Relaxed structures from a DFT study of these cases:
- an O vacancy with added N near the interface of amorphous HfO2 on amorphous In2O3
- an O vacancy near the interface of amorphous HfO2 on amorphous In2O3

They can include metastable forms and reference structures, such as a clean host or a free molecule. Learned potentials proposed many of the starting structures, and made any amorphous part.

A periodic cell (Hf40In52NO157, charge +3, net moment 2 μB), relaxed in r2SCAN:
250
Lattice="11 0 0 0 11 0 0 0 26.2338" pbc="T T T"
O 10.916 9.514 0.03
Hf 5.49 5.551 0.24
Hf 7.733 8.202 0.221
O 5.872 9.523 0.247
O 9.536 7.191 0.289
O 10.943 4.605 0.482
In 9.836 0.24 0.624
O 1.097 0.851 0.564
O 3.827 6.537 0.551
O 7.742 0.899 0.744
In 1.764 5.732 0.691
O 2.717 3.716 0.983
O 2.826 9.707 1.143
In 5.738 0.386 1.375
In 0.78 2.898 1.364
In 4.365 8.347 1.455
O 3.797 1.316 1.587
O 6.484 7.338 1.7
O 8.687 9.384 1.683
O 9.935 1.994 1.871
In 10.716 8.376 1.915
In 7.953 2.853 1.989
O 5.55 4.676 2.024
O 1.499 7.323 2.15
In 2.159 0.177 2.461
O 6.111 2.068 2.639
In 4.208 3.114 2.672
O 1.053 4.812 2.903
O 8.205 4.668 3.121
O 0.212 10.23 3.097
O 5.601 10.168 3.203
O 1.39 1.976 3.278
In 7.442 9.126 3.3
In 6.404 5.981 3.408
O 4.279 7.474 3.434
In 10.147 5.344 3.535
O 9.981 7.449 3.716
In 2.374 6.462 3.817
In 10.326 1.41 3.887
O 8.285 1.923 4.042
O 3.526 4.512 4.183
In 6.362 0.931 4.515
O 7.106 7.559 4.542
O 2.705 10.543 4.495
O 4.351 1.98 4.637
In 1.598 3.606 4.636
O 10.446 3.443 4.743
In 4.25 9.037 4.862
O 7.882 10.372 4.914
In 0.824 9.582 5.038
In 8.237 3.633 5.284
O 6.361 4.999 5.348
O 2.262 8.046 5.336
O 1.335 5.572 5.597
In 8.949 7.52 5.611
O 10.749 0.471 5.693
O 9.206 5.486 5.655
In 4.788 3.68 5.814
In 3.223 0.862 6.098
O 6.71 2.41 6.161
O 5.135 10.684 6.159
O 1.875 2.573 6.455
O 10.37 8.874 6.462
In 9.025 10.567 6.597
O 4.637 7.896 6.67
In 10.766 4.878 6.912
In 6.045 6.322 6.998
In 2.625 6.693 7.022
O 7.586 7.832 7.194
O 4.21 5.16 7.302
O 9.746 3.032 7.437
In 0.364 1.543 7.517
O 4.245 2.302 7.499
O 1.912 10.866 7.556
In 6.033 1.268 7.749
In 5.82 9.284 7.831
O 7.473 10.739 8.01
O 1.507 4.958 8.178
O 10.085 6.4 8.24
O 10.177 0.025 8.405
In 2.901 3.538 8.476
O 7.303 5.08 8.53
In 0.339 9.181 8.534
O 1.667 7.628 8.606
O 4.76 10.878 8.974
In 8.3 7.045 9.052
In 8.698 3.41 9.21
O 6.004 7.602 9.152
O 1.494 2.111 9.392
In 2.69 0.259 9.511
O 6.665 2.337 9.488
In 0.597 6.015 9.708
O 9.542 8.742 9.751
In 5.96 4.332 9.904
In 8.753 10.789 9.981
O 10.225 4.411 10.144
O 4.013 4.111 10.208
O 1.337 9.938 10.381
O 9.281 1.822 10.631
O 6.854 10.124 10.655
In 5.64 0.813 10.778
O 3.379 7.482 10.774
In 0.27 2.848 11.081
In 6.145 8.235 11.076
O 7.89 7.053 11.247
O 3.647 0.913 11.274
O 1.517 4.683 11.437
N 4.26 6.872 11.405
O 7.347 4.267 11.455
O 0.452 7.119 11.492
In 9.623 8.215 11.857
In 1.789 8.706 11.937
In 3.427 4.84 12.106
O 9.025 10.249 12.114
In 8.228 2.588 12.409
O 6.676 1.205 12.507
O 0.968 1.655 12.751
O 10.087 3.732 12.89
In 3.074 1.851 13.001
In 0.199 5.498 13
In 7.828 5.626 12.971
O 5.868 8.807 13.014
O 4.484 3.367 13.118
O 0.187 8.997 13.36
In 7.208 10.365 13.362
O 9.473 6.794 13.465
O 3.141 8.837 13.484
In 10.311 10.855 13.64
O 9.252 1.605 14.034
O 3.806 5.8 13.981
O 7.296 3.658 14.242
O 1.517 4.038 14.173
O 6.29 6.149 14.282
Hf 4.675 7.711 14.388
O 3.768 0.77 14.57
Hf 0.15 2.654 14.601
O 8.826 9.424 14.725
Hf 5.317 4.197 14.839
O 0.697 6.414 14.845
In 2.325 10.257 14.849
O 0.619 0.533 15.141
O 6.962 0.39 15.22
Hf 10.435 7.998 15.253
Hf 2.369 5.495 15.555
O 6.038 8.399 15.616
Hf 7.985 2.25 15.666
O 9.722 3.646 15.7
O 1.198 8.822 15.8
O 3.556 3.811 15.897
O 3.406 7.197 16.095
O 5.918 2.62 16.23
O 9.07 6.513 16.17
Hf 4.931 0.57 16.303
O 3.749 9.864 16.402
Hf 7.072 6.921 16.451
O 9.252 0.855 16.609
O 0.966 2.485 16.564
O 5.749 5.332 16.605
Hf 8.156 10.13 16.611
O 9.963 9.118 16.989
Hf 9.37 4.784 17.311
O 1.828 5.083 17.418
Hf 2.442 8.536 17.389
Hf 0.188 0.841 17.463
O 8.056 3.246 17.52
O 6.335 10.821 17.546
O 3.674 1.236 17.678
Hf 2.605 3.124 17.698
O 7.506 8.42 17.662
Hf 6.271 4.038 18.027
O 1.406 10.326 18.039
O 0.792 7.449 18.123
O 7.617 5.678 18.242
O 4.426 3.537 18.544
O 10.637 4.5 18.762
O 8.578 10.294 18.836
O 10.105 1.591 19.047
O 1.517 1.694 18.951
Hf 10.237 8.648 18.997
Hf 6.601 9.677 19.171
O 3.214 9.024 19.254
Hf 2.948 0.139 19.427
Hf 1.273 5.846 19.384
O 5.836 7.871 19.489
O 3.215 6.269 19.609
O 2.155 3.898 19.659
O 9.073 7.301 19.849
O 4.99 10.741 19.916
O 6.174 4.5 20.09
Hf 0.249 2.974 20.152
Hf 7.172 6.444 20.254
Hf 8.978 0.602 20.444
O 10.578 10.017 20.403
Hf 4.127 3.7 20.535
O 7.24 1.816 20.586
O 0.506 7.543 20.611
Hf 4.057 7.66 20.608
O 3.696 1.728 20.778
O 7.231 10.262 21.063
O 0.322 4.975 21.169
O 2.012 10.751 21.242
O 9.608 2.519 21.344
O 8.483 5.17 21.275
Hf 5.659 0.804 21.541
O 5.521 6.636 21.597
Hf 7.504 3.507 21.824
Hf 0.917 9.142 21.845
Hf 9.922 6.585 21.86
O 1.116 2.503 21.993
O 3.237 4.753 21.979
O 7.853 7.615 21.989
O 5.412 2.88 22.137
O 2.802 8.039 22.132
O 9.313 0.176 22.404
O 10.048 8.565 22.684
O 4.295 10.946 22.732
Hf 2.518 1.1 22.832
Hf 8.075 9.591 22.907
Hf 1.347 4.484 23.024
O 6.532 4.779 23.221
O 0.63 6.481 23.221
Hf 10.267 1.809 23.294
Hf 6.608 6.789 23.435
O 6.809 0.329 23.512
O 8.251 2.782 23.505
Hf 4.491 4.416 23.6
O 6.209 8.825 23.659
O 0.843 0.581 23.779
O 3.037 2.847 23.809
O 9.163 6.315 23.896
O 1.202 9.026 23.903
O 10.793 3.684 24.024
O 4.678 6.413 24.127
Hf 2.682 7.31 24.113
O 2.545 5.243 24.481
Hf 5.07 10.317 24.537
Hf 10.495 7.89 24.726
O 8.617 9.061 24.826
O 3.168 0.455 24.862
O 9.4 1.14 25.027
O 3.571 8.934 24.962
Hf 7.467 1.785 25.09
In 9.414 4.768 25.323
O 4.998 3.889 25.5
O 6.953 6.567 25.493
O 5.513 1.155 25.569
O 1.276 7.322 25.643
Hf 1.829 10.129 25.594
In 3.573 2.272 25.867
O 7.882 3.589 26.168

A periodic cell (Hf40In52NO157, charge +1), relaxed in r2SCAN:
250
Lattice="11 0 0 0 11 0 0 0 26.2338" pbc="T T T"
O 10.93 9.528 0.04
Hf 5.443 5.593 0.217
Hf 7.738 8.236 0.221
O 5.89 9.55 0.225
O 9.537 7.212 0.289
O 10.949 4.624 0.466
In 9.839 0.256 0.616
O 1.111 0.871 0.559
O 3.814 6.609 0.598
O 7.746 0.921 0.734
In 1.748 5.775 0.765
O 2.72 3.751 0.985
O 2.851 9.728 1.148
In 5.746 0.422 1.361
In 0.782 2.922 1.366
In 4.413 8.405 1.539
O 3.8 1.347 1.577
O 8.708 9.427 1.669
O 6.512 7.43 1.753
O 9.939 2.009 1.857
In 7.962 2.893 1.989
O 5.55 4.745 2.014
In 10.713 8.422 1.951
O 1.495 7.376 2.212
In 2.173 0.201 2.468
O 6.111 2.114 2.613
In 4.208 3.17 2.652
O 1.048 4.848 2.88
O 8.204 4.712 3.112
O 0.239 10.249 3.124
O 5.617 10.18 3.141
O 1.392 2.004 3.272
In 7.459 9.133 3.291
In 6.422 6.021 3.428
O 4.304 7.533 3.504
In 10.148 5.371 3.552
O 9.909 7.465 3.694
In 10.319 1.429 3.878
In 2.398 6.521 3.869
O 8.285 1.975 4.021
O 3.515 4.593 4.161
In 6.358 0.971 4.49
O 2.741 10.561 4.477
O 4.314 2.083 4.577
In 1.602 3.648 4.628
O 7.095 7.609 4.586
O 10.45 3.464 4.706
O 7.933 10.428 4.844
In 4.321 9.085 4.966
In 0.884 9.643 5.096
In 8.252 3.651 5.32
O 6.385 5.059 5.368
O 2.315 8.083 5.407
O 1.309 5.611 5.594
In 8.946 7.529 5.635
O 10.745 0.489 5.676
O 9.232 5.499 5.667
In 4.8 3.745 5.787
O 5.164 10.832 6.047
In 3.236 0.924 6.057
O 6.7 2.45 6.127
O 1.849 2.601 6.44
O 10.398 8.873 6.442
In 9.029 10.555 6.565
O 4.716 8.036 6.793
In 10.775 4.877 6.948
In 6.046 6.366 7.057
In 2.632 6.716 7.07
O 4.2 5.224 7.241
O 7.651 7.85 7.263
O 4.257 2.359 7.431
O 9.745 3.011 7.393
In 0.361 1.52 7.509
O 1.917 10.883 7.476
In 6.007 1.256 7.686
O 7.483 10.774 7.944
In 5.939 9.223 8.134
O 1.539 4.965 8.168
O 10.143 6.416 8.264
O 10.165 10.988 8.383
In 2.892 3.506 8.462
O 7.376 4.943 8.491
In 0.287 9.112 8.556
O 1.696 7.631 8.662
O 4.691 10.888 8.872
In 8.322 6.929 9.1
O 6.052 7.273 9.143
In 8.697 3.309 9.202
O 1.488 2.08 9.37
In 2.639 0.204 9.486
O 6.651 2.232 9.474
In 0.647 5.968 9.744
O 9.535 8.696 9.749
In 5.987 4.27 9.879
In 8.706 10.711 9.951
O 4.034 4.053 10.132
O 10.267 4.338 10.055
O 6.734 9.823 10.281
O 1.253 9.945 10.37
O 9.292 1.745 10.624
In 5.617 0.598 10.717
O 3.664 7.801 10.96
In 0.27 2.828 11.083
In 6.004 7.961 11.111
O 3.631 0.812 11.26
O 7.945 6.988 11.26
O 7.413 4.186 11.397
O 1.558 4.606 11.46
O 0.498 7.075 11.503
In 1.944 8.643 11.833
In 9.666 8.182 11.852
In 3.527 4.989 11.987
N 4.327 6.916 11.972
O 8.958 10.197 12.071
O 6.714 1.025 12.377
In 8.191 2.495 12.388
O 0.946 1.623 12.749
In 3.09 1.864 12.94
O 10.054 3.74 12.874
In 7.91 5.543 12.93
O 5.867 8.896 12.946
In 0.256 5.474 13.022
O 4.451 3.392 13.051
O 0.207 9.003 13.302
In 7.235 10.29 13.444
O 9.522 6.769 13.471
In 10.383 10.881 13.488
O 3.09 8.886 13.572
O 9.242 1.558 14.016
O 7.244 3.526 14.193
O 1.465 4.027 14.231
O 3.885 5.678 14.172
Hf 4.624 7.668 14.159
O 6.402 6.065 14.259
O 3.748 0.829 14.583
Hf 0.114 2.644 14.617
O 8.835 9.42 14.731
Hf 5.282 4.176 14.802
O 0.736 6.435 14.861
In 2.307 10.298 14.863
O 0.581 0.537 15.141
O 6.943 0.394 15.231
Hf 10.434 7.998 15.223
O 5.979 8.357 15.476
Hf 2.39 5.483 15.587
Hf 7.96 2.237 15.672
O 9.679 3.644 15.693
O 1.153 8.869 15.819
O 3.532 3.739 15.928
O 3.349 7.221 16.113
O 9.048 6.516 16.156
Hf 4.912 0.593 16.311
O 5.908 2.611 16.272
Hf 7.005 6.92 16.332
O 3.694 9.934 16.48
O 9.233 0.848 16.628
O 0.925 2.485 16.59
O 5.72 5.327 16.581
Hf 8.153 10.113 16.609
O 9.921 9.068 17.006
Hf 9.34 4.808 17.304
Hf 2.431 8.532 17.36
Hf 0.158 0.833 17.462
O 8.042 3.258 17.522
O 1.848 5.073 17.464
O 7.39 8.429 17.594
O 6.33 10.853 17.554
O 3.667 1.248 17.722
Hf 2.591 3.107 17.7
Hf 6.248 4.048 18.005
O 0.794 7.434 18.143
O 1.327 10.303 18.103
O 7.591 5.685 18.232
O 4.406 3.564 18.556
O 10.617 4.508 18.763
O 8.568 10.259 18.841
O 10.077 1.587 19.049
O 1.49 1.679 18.967
Hf 10.269 8.654 18.999
Hf 6.582 9.671 19.147
O 3.19 8.994 19.267
Hf 2.922 0.12 19.414
Hf 1.275 5.835 19.387
O 5.827 7.87 19.524
O 2.134 3.879 19.685
O 3.224 6.224 19.67
O 9.078 7.304 19.832
O 4.968 10.728 19.914
Hf 0.229 2.974 20.141
O 6.172 4.502 20.094
Hf 7.171 6.441 20.229
Hf 8.962 0.589 20.44
O 10.558 10.021 20.435
Hf 4.109 3.712 20.534
O 7.227 1.815 20.588
O 0.508 7.552 20.636
Hf 4.05 7.653 20.625
O 3.689 1.728 20.781
O 7.213 10.264 21.057
O 0.308 4.986 21.179
O 9.593 2.523 21.34
O 8.47 5.182 21.288
O 2.012 10.747 21.252
Hf 5.638 0.805 21.519
O 5.523 6.624 21.625
Hf 7.49 3.511 21.815
Hf 9.912 6.6 21.858
Hf 0.911 9.15 21.862
O 1.099 2.509 21.997
O 3.224 4.752 21.995
O 7.856 7.628 21.98
O 5.402 2.888 22.139
O 2.8 8.03 22.16
O 9.293 0.187 22.406
O 10.045 8.573 22.701
O 4.294 10.951 22.732
Hf 2.515 1.105 22.826
Hf 8.064 9.596 22.901
Hf 1.335 4.495 23.027
O 6.534 4.77 23.247
Hf 10.263 1.815 23.279
O 0.593 6.478 23.254
Hf 6.636 6.78 23.438
O 6.809 0.323 23.519
O 8.245 2.78 23.492
Hf 4.486 4.422 23.601
O 6.212 8.817 23.664
O 0.837 0.575 23.759
O 3.028 2.851 23.817
O 9.116 6.331 23.897
O 1.202 9.022 23.922
O 10.781 3.688 24.023
Hf 2.687 7.316 24.14
O 4.698 6.408 24.179
O 2.548 5.254 24.473
Hf 5.078 10.324 24.537
Hf 10.494 7.901 24.74
O 8.626 9.086 24.828
O 3.165 0.462 24.858
O 9.405 1.15 25.02
O 3.578 8.946 24.959
Hf 7.469 1.793 25.082
In 9.413 4.783 25.319
O 4.979 3.907 25.511
O 6.943 6.593 25.524
O 5.51 1.179 25.555
Hf 1.845 10.131 25.609
O 1.28 7.33 25.668
In 3.559 2.282 25.867
O 7.893 3.594 26.157

A periodic cell (Hf40In52NO157, charge +2, net moment 1 μB), relaxed in r2SCAN:
250
Lattice="11 0 0 0 11 0 0 0 26.2338" pbc="T T T"
O 10.918 9.515 0.029
Hf 5.497 5.552 0.242
Hf 7.733 8.204 0.212
O 5.877 9.524 0.244
O 9.538 7.191 0.283
O 10.946 4.607 0.472
In 9.838 0.241 0.618
O 1.099 0.852 0.562
O 3.835 6.539 0.551
O 7.744 0.9 0.74
In 1.769 5.733 0.68
O 2.718 3.716 0.983
O 2.832 9.703 1.144
In 5.74 0.387 1.373
In 0.778 2.903 1.366
In 4.375 8.347 1.46
O 3.797 1.315 1.584
O 6.488 7.335 1.699
O 8.69 9.383 1.676
O 9.933 1.995 1.868
In 10.716 8.373 1.914
In 7.95 2.857 1.989
O 5.551 4.677 2.028
O 1.499 7.317 2.149
In 2.158 0.176 2.459
O 6.11 2.067 2.636
In 4.208 3.113 2.672
O 1.047 4.807 2.897
O 8.202 4.671 3.119
O 0.217 10.222 3.092
O 5.604 10.163 3.193
O 1.387 1.973 3.274
In 7.449 9.123 3.296
In 6.404 5.98 3.418
O 4.279 7.473 3.435
In 10.143 5.342 3.539
O 9.976 7.447 3.715
In 2.371 6.46 3.82
In 10.32 1.41 3.883
O 8.28 1.928 4.04
O 3.521 4.516 4.178
In 6.358 0.929 4.518
O 7.113 7.562 4.542
O 2.709 10.537 4.487
O 4.345 1.986 4.63
In 1.594 3.605 4.634
O 10.443 3.44 4.731
In 4.253 9.033 4.868
O 7.895 10.378 4.896
In 0.829 9.582 5.041
In 8.236 3.624 5.3
O 2.261 8.04 5.342
O 6.358 5.009 5.361
O 9.203 5.48 5.649
O 1.322 5.571 5.593
In 8.951 7.514 5.622
O 10.748 0.463 5.679
In 4.782 3.687 5.814
In 3.219 0.858 6.095
O 5.135 10.689 6.146
O 6.696 2.412 6.158
O 1.862 2.557 6.438
O 10.382 8.865 6.46
In 9.03 10.553 6.59
O 4.639 7.906 6.668
In 10.753 4.865 6.915
In 6.031 6.328 7.031
In 2.617 6.683 7.032
O 7.59 7.836 7.205
O 4.193 5.163 7.295
O 9.704 3.013 7.394
In 0.359 1.532 7.505
O 4.231 2.307 7.483
O 1.913 10.845 7.542
In 6.015 1.272 7.752
In 5.82 9.29 7.848
O 7.47 10.758 7.97
O 1.491 4.927 8.163
O 10.103 6.423 8.215
O 10.189 0.012 8.391
In 2.896 3.525 8.496
O 7.275 5.094 8.529
In 0.357 9.146 8.55
O 1.714 7.598 8.66
O 4.739 10.89 8.966
In 8.312 7.039 9.055
In 8.639 3.375 9.172
O 5.962 7.6 9.151
O 1.472 2.085 9.371
In 2.672 0.239 9.518
O 6.633 2.365 9.479
In 0.582 5.958 9.712
O 9.552 8.746 9.73
In 5.941 4.375 9.938
In 8.763 10.789 9.959
O 10.158 4.384 10.075
O 3.998 4.121 10.202
O 1.356 9.894 10.397
O 9.251 1.814 10.619
O 6.855 10.169 10.558
In 5.629 0.832 10.789
In 0.206 2.819 11.049
In 6.155 8.305 11.066
O 7.905 7.091 11.217
O 3.632 0.934 11.268
O 1.413 4.556 11.397
O 7.345 4.282 11.454
N 3.343 6.919 11.523
O 0.408 7.06 11.469
In 9.664 8.234 11.846
O 4.638 7.066 11.916
In 1.917 8.561 11.877
In 3.318 4.845 12.094
O 9.065 10.269 12.082
In 8.217 2.607 12.429
O 6.689 1.208 12.498
O 0.92 1.605 12.736
O 10.059 3.723 12.884
In 7.823 5.681 12.919
In 3.051 1.859 13.005
In 0.177 5.484 12.991
O 6.039 8.875 13.042
O 4.449 3.384 13.076
O 0.247 8.995 13.304
In 7.316 10.423 13.402
O 9.475 6.815 13.458
O 3.209 8.935 13.508
In 10.468 10.914 13.49
O 9.26 1.572 14.034
O 1.513 4.02 14.147
O 3.859 5.737 14.058
O 7.265 3.617 14.238
Hf 4.719 7.7 14.221
O 6.364 6.143 14.298
O 3.771 0.82 14.596
Hf 0.131 2.659 14.613
O 8.865 9.447 14.73
Hf 5.296 4.207 14.813
O 0.711 6.422 14.817
In 2.352 10.271 14.859
O 0.637 0.549 15.145
O 6.973 0.415 15.246
Hf 10.437 8.024 15.226
Hf 2.386 5.517 15.551
O 5.942 8.372 15.598
Hf 7.98 2.263 15.672
O 9.713 3.671 15.688
O 1.187 8.85 15.797
O 3.543 3.794 15.901
O 3.372 7.229 16.073
O 9.068 6.539 16.162
Hf 4.936 0.6 16.321
O 5.914 2.631 16.263
Hf 7.036 6.935 16.398
O 3.717 9.934 16.487
O 9.263 0.881 16.631
O 0.947 2.51 16.573
O 5.729 5.34 16.589
Hf 8.187 10.148 16.611
O 9.966 9.115 16.998
Hf 9.364 4.82 17.3
O 1.845 5.101 17.427
Hf 2.449 8.538 17.366
Hf 0.188 0.849 17.46
O 8.062 3.275 17.517
O 7.469 8.449 17.615
O 6.353 10.858 17.557
O 3.684 1.273 17.709
Hf 2.602 3.138 17.69
Hf 6.262 4.055 18.007
O 0.798 7.452 18.129
O 1.366 10.319 18.077
O 7.602 5.702 18.225
O 4.415 3.584 18.545
O 10.633 4.517 18.757
O 8.589 10.286 18.842
O 1.512 1.7 18.951
Hf 10.265 8.664 18.995
O 10.103 1.595 19.055
Hf 6.605 9.682 19.152
O 3.203 9.012 19.258
Hf 2.941 0.137 19.407
Hf 1.279 5.852 19.376
O 5.84 7.876 19.488
O 3.225 6.251 19.639
O 2.146 3.901 19.666
O 9.083 7.312 19.835
O 4.983 10.735 19.91
Hf 0.244 2.984 20.142
O 6.185 4.503 20.088
Hf 7.179 6.449 20.232
Hf 8.978 0.603 20.444
O 10.576 10.027 20.424
Hf 4.122 3.718 20.529
O 7.24 1.819 20.588
O 0.514 7.555 20.618
Hf 4.061 7.668 20.603
O 3.703 1.738 20.769
O 7.226 10.268 21.059
O 0.317 4.987 21.171
O 2.022 10.759 21.241
O 9.604 2.531 21.345
O 8.482 5.183 21.276
Hf 5.649 0.811 21.519
O 5.53 6.635 21.592
Hf 7.502 3.515 21.815
Hf 0.922 9.154 21.846
Hf 9.924 6.599 21.85
O 1.113 2.513 21.991
O 3.233 4.757 21.99
O 7.858 7.627 21.981
O 5.41 2.891 22.135
O 2.812 8.047 22.137
O 9.305 0.188 22.409
O 10.052 8.574 22.689
O 4.301 10.959 22.732
Hf 2.518 1.107 22.825
Hf 8.073 9.597 22.901
Hf 1.343 4.494 23.021
O 6.535 4.779 23.228
O 0.629 6.49 23.225
Hf 10.267 1.819 23.287
Hf 6.612 6.79 23.42
O 6.815 0.328 23.524
O 8.247 2.787 23.502
Hf 4.494 4.417 23.599
O 6.21 8.825 23.658
O 0.842 0.585 23.766
O 3.039 2.848 23.813
O 9.162 6.322 23.891
O 1.208 9.032 23.903
O 10.79 3.692 24.022
O 4.678 6.415 24.12
Hf 2.688 7.314 24.109
O 2.54 5.248 24.488
Hf 5.074 10.323 24.532
Hf 10.499 7.894 24.721
O 8.62 9.067 24.824
O 3.166 0.454 24.861
O 9.405 1.153 25.028
O 3.578 8.935 24.961
Hf 7.469 1.786 25.083
In 9.41 4.775 25.319
O 4.996 3.893 25.503
O 6.952 6.571 25.487
O 5.512 1.161 25.57
O 1.283 7.335 25.645
Hf 1.835 10.124 25.596
In 3.571 2.272 25.866
O 7.879 3.595 26.168

A periodic cell (Hf40In52NO157, charge +1), relaxed in r2SCAN:
250
Lattice="11 0 0 0 11 0 0 0 26.2338" pbc="T T T"
O 10.937 9.531 0.038
Hf 5.421 5.564 0.196
Hf 7.75 8.252 0.231
O 5.891 9.551 0.227
O 9.542 7.229 0.298
O 10.962 4.62 0.429
In 9.843 0.265 0.605
O 1.124 0.869 0.56
O 3.819 6.609 0.622
O 7.748 0.935 0.722
In 1.737 5.782 0.772
O 2.727 3.754 0.986
O 2.861 9.714 1.164
In 5.762 0.424 1.366
In 0.784 2.931 1.363
In 4.445 8.409 1.536
O 3.808 1.341 1.576
O 8.724 9.474 1.663
O 9.943 2.019 1.848
O 6.574 7.511 1.834
In 7.971 2.911 1.981
O 5.56 4.776 2.016
In 10.698 8.445 1.968
O 1.458 7.37 2.235
In 2.185 0.202 2.476
O 6.123 2.134 2.599
In 4.222 3.169 2.637
O 1.013 4.845 2.871
O 8.197 4.725 3.142
O 0.265 10.247 3.138
O 5.665 10.199 3.161
O 1.389 2.008 3.268
In 7.508 9.113 3.312
In 6.412 6.064 3.448
O 4.315 7.522 3.505
In 10.142 5.43 3.588
O 9.794 7.516 3.693
In 10.326 1.447 3.875
In 2.402 6.516 3.866
O 8.295 1.971 4.009
O 3.495 4.581 4.135
In 6.382 0.961 4.486
O 2.78 10.552 4.483
O 4.344 2.057 4.562
In 1.581 3.649 4.625
O 10.427 3.491 4.72
O 7.035 7.653 4.68
O 7.961 10.417 4.875
In 4.346 9.065 4.97
In 0.914 9.654 5.113
In 8.226 3.696 5.278
O 6.354 5.095 5.371
O 2.337 8.075 5.414
O 1.267 5.621 5.571
O 10.805 0.508 5.663
In 4.778 3.763 5.745
O 9.214 5.541 5.679
In 8.89 7.567 5.717
In 3.282 0.921 6.064
O 6.702 2.479 6.072
O 5.219 10.778 6.085
O 1.884 2.597 6.414
O 10.387 8.887 6.44
In 9.09 10.639 6.56
O 4.724 8.07 6.871
In 10.745 4.848 6.951
In 6.006 6.371 7.091
In 2.58 6.69 7.066
O 4.156 5.237 7.196
O 4.274 2.408 7.383
O 9.809 2.955 7.406
O 7.564 7.889 7.406
In 0.424 1.52 7.519
O 1.962 10.882 7.461
In 6.065 1.442 7.736
In 5.961 9.437 7.925
O 7.548 10.943 7.929
O 1.53 4.939 8.152
O 10.174 6.442 8.237
O 7.541 4.815 8.341
O 10.219 10.974 8.39
In 2.936 3.527 8.481
In 0.277 9.075 8.562
O 1.708 7.616 8.676
O 4.701 0.025 8.825
In 8.346 6.821 9.119
In 8.712 3.241 9.193
O 6.031 6.665 9.296
O 1.532 2.083 9.377
In 2.645 0.201 9.487
O 6.665 2.299 9.539
In 0.66 5.944 9.743
O 9.533 8.673 9.736
In 6.051 4.516 9.827
In 8.71 10.678 9.925
O 10.264 4.332 10.042
O 4.118 4.004 10.123
O 6.662 9.701 10.067
O 1.261 9.929 10.353
O 9.309 1.712 10.633
In 5.624 0.581 10.678
O 3.681 7.784 10.935
In 5.971 7.905 11.008
In 0.27 2.825 11.08
O 3.643 0.711 11.286
O 7.96 7 11.254
O 7.412 4.213 11.404
O 1.571 4.591 11.437
O 0.516 7.067 11.496
In 9.681 8.174 11.836
In 1.962 8.638 11.816
In 3.554 4.946 11.949
N 4.307 6.891 11.973
O 8.92 10.164 12.041
O 6.734 0.955 12.325
In 8.158 2.49 12.36
O 0.955 1.623 12.74
O 5.866 8.862 12.848
In 3.097 1.825 12.919
O 10.059 3.74 12.865
In 7.927 5.55 12.922
In 0.274 5.468 13.013
O 4.439 3.363 13.057
O 0.212 9.011 13.286
In 7.208 10.236 13.447
O 9.539 6.771 13.466
In 10.344 10.866 13.483
O 3.094 8.878 13.56
O 9.233 1.558 13.989
Hf 4.635 7.656 14.107
O 7.228 3.486 14.176
O 1.461 4.03 14.229
O 3.901 5.667 14.163
O 6.418 6.042 14.257
O 3.744 0.811 14.581
Hf 0.112 2.639 14.595
O 8.846 9.424 14.713
Hf 5.282 4.16 14.79
O 0.745 6.435 14.857
In 2.297 10.287 14.852
O 0.569 0.529 15.127
O 6.936 0.379 15.212
Hf 10.435 7.985 15.21
O 6.025 8.372 15.397
Hf 2.402 5.48 15.576
Hf 7.956 2.223 15.658
O 9.671 3.63 15.68
O 1.147 8.863 15.816
O 3.531 3.731 15.922
O 9.034 6.503 16.139
O 3.362 7.218 16.107
Hf 4.907 0.588 16.304
O 5.905 2.599 16.268
Hf 6.998 6.912 16.305
O 3.691 9.927 16.479
O 9.229 0.83 16.614
O 0.923 2.48 16.576
O 5.72 5.319 16.574
Hf 8.144 10.098 16.598
O 9.901 9.034 16.999
Hf 9.334 4.797 17.291
Hf 2.435 8.523 17.349
Hf 0.154 0.829 17.446
O 8.038 3.248 17.511
O 1.853 5.073 17.456
O 6.331 10.852 17.546
O 7.354 8.421 17.576
O 3.66 1.243 17.715
Hf 2.587 3.103 17.687
Hf 6.248 4.043 17.998
O 0.794 7.43 18.143
O 1.314 10.294 18.097
O 7.593 5.676 18.229
O 4.404 3.56 18.547
O 10.615 4.503 18.752
O 8.562 10.244 18.831
O 10.071 1.579 19.036
O 1.484 1.672 18.956
Hf 10.272 8.65 18.995
Hf 6.574 9.665 19.138
O 3.188 8.983 19.261
Hf 2.915 0.112 19.4
Hf 1.274 5.829 19.379
O 5.824 7.865 19.532
O 2.128 3.872 19.675
O 3.224 6.212 19.674
O 9.075 7.304 19.829
O 4.961 10.725 19.902
Hf 0.224 2.968 20.127
O 6.167 4.5 20.09
Hf 7.169 6.436 20.226
Hf 8.955 0.581 20.428
O 10.552 10.02 20.433
Hf 4.102 3.708 20.522
O 7.22 1.811 20.581
O 0.504 7.551 20.639
Hf 4.047 7.644 20.626
O 3.686 1.723 20.771
O 7.205 10.258 21.049
O 0.305 4.985 21.172
O 2.013 10.739 21.241
O 9.587 2.517 21.326
O 8.466 5.179 21.29
Hf 5.63 0.801 21.506
O 5.522 6.619 21.636
Hf 7.484 3.506 21.808
Hf 9.906 6.601 21.857
Hf 0.907 9.152 21.863
O 1.097 2.506 21.984
O 3.218 4.744 21.989
O 7.854 7.623 21.981
O 5.395 2.887 22.132
O 2.795 8.021 22.161
O 9.28 0.184 22.395
O 10.042 8.573 22.704
O 4.293 10.946 22.727
Hf 2.508 1.098 22.816
Hf 8.058 9.592 22.897
Hf 1.328 4.491 23.017
Hf 10.258 1.806 23.262
O 6.533 4.763 23.255
O 0.571 6.468 23.264
Hf 6.643 6.771 23.449
O 6.807 0.318 23.518
O 8.241 2.778 23.484
Hf 4.48 4.411 23.588
O 0.826 0.562 23.729
O 6.213 8.809 23.666
O 3.019 2.842 23.813
O 9.089 6.335 23.905
O 1.206 9.015 23.923
O 10.773 3.679 24.004
Hf 2.689 7.311 24.137
O 4.7 6.39 24.193
O 2.545 5.251 24.462
Hf 5.077 10.321 24.531
Hf 10.494 7.903 24.744
O 8.628 9.093 24.829
O 3.154 0.446 24.851
O 9.403 1.153 25.01
O 3.587 8.933 24.964
Hf 7.462 1.79 25.074
In 9.413 4.766 25.297
O 4.968 3.88 25.499
O 5.503 1.168 25.552
O 6.917 6.612 25.562
Hf 1.855 10.107 25.624
O 1.291 7.338 25.673
In 3.543 2.263 25.864
O 7.885 3.602 26.15
